Relaxed surfaces of Bi2Po3 (R-3m)

Miller indices refer to the conventional cell with roughly a = 4.5 Å, c = 31.3 Å. A slab's termination, or an adsorbate's site, needn't be the most stable one. Unless it was free, the lattice is the bulk crystal's, which may come from another functional.

A (0001) slab (2 Bi and 3 Po atoms), relaxed in r2SCAN+rVV10:
5
Lattice="4.4982 0 0 -2.2491 3.8956 0 0 0 22.1887" pbc="T T F"
Po 0 0 7.236
Bi 2.249 1.299 9.009
Po 0 2.597 11.094
Bi 0 0 13.179
Po 2.249 1.299 14.952

A (01-18) slab (12 Bi and 18 Po atoms), relaxed in r2SCAN+rVV10:
30
Lattice="4.4982 0 0 0 14.7699 0 0 0 30.0496" pbc="T T F"
Po 0 4.74 7.308
Bi 2.249 6.94 7.917
Po 0 9.315 8.033
Bi 2.249 11.85 8.81
Po 0 13.92 8.916
Po 2.249 1.853 9.995
Bi 0 3.995 10.26
Po 2.249 6.473 10.89
Bi 0 8.931 11.183
Po 2.249 11.087 11.75
Po 0 13.999 12.669
Bi 2.249 1.448 13.144
Po 0 3.82 13.625
Bi 2.249 6.255 14.38
Po 0 8.417 14.44
Po 2.249 11.233 15.61
Bi 0 13.396 15.67
Po 2.249 1.061 16.424
Bi 0 3.432 16.906
Po 2.249 5.651 17.38
Po 0 8.564 18.299
Bi 2.249 10.719 18.867
Po 0 13.178 19.159
Bi 2.249 0.885 19.789
Po 0 3.027 20.055
Po 2.249 5.73 21.134
Bi 0 7.8 21.239
Po 2.249 10.335 22.017
Bi 0 12.711 22.132
Po 2.249 0.141 22.742

A (01-15) slab (10 Bi and 15 Po atoms), relaxed in r2SCAN+rVV10:
25
Lattice="4.4982 0 0 2.2491 12.3445 0 0 0 28.0657" pbc="T T F"
Po 2.253 4.158 7.323
Po 2.255 8.879 7.269
Bi 4.502 6.82 7.536
Po 4.5 11.879 7.623
Bi 4.501 1.841 7.716
Bi 2.25 4.451 10.508
Po 4.502 6.658 10.582
Po 4.5 1.976 10.732
Bi 4.501 11.825 10.692
Po 2.249 9.624 10.815
Po 2.25 4.695 13.746
Bi 2.248 9.898 13.899
Po 2.249 0.051 14.033
Bi 4.499 2.549 14.167
Po 4.498 7.752 14.319
Po 4.499 2.822 17.251
Po 2.247 10.471 17.334
Bi 2.247 0.622 17.374
Po 2.246 5.789 17.483
Bi 4.498 7.996 17.558
Po 2.247 0.568 20.443
Bi 2.246 10.606 20.35
Bi 2.245 5.627 20.53
Po 4.494 8.289 20.743
Po 4.492 3.568 20.796
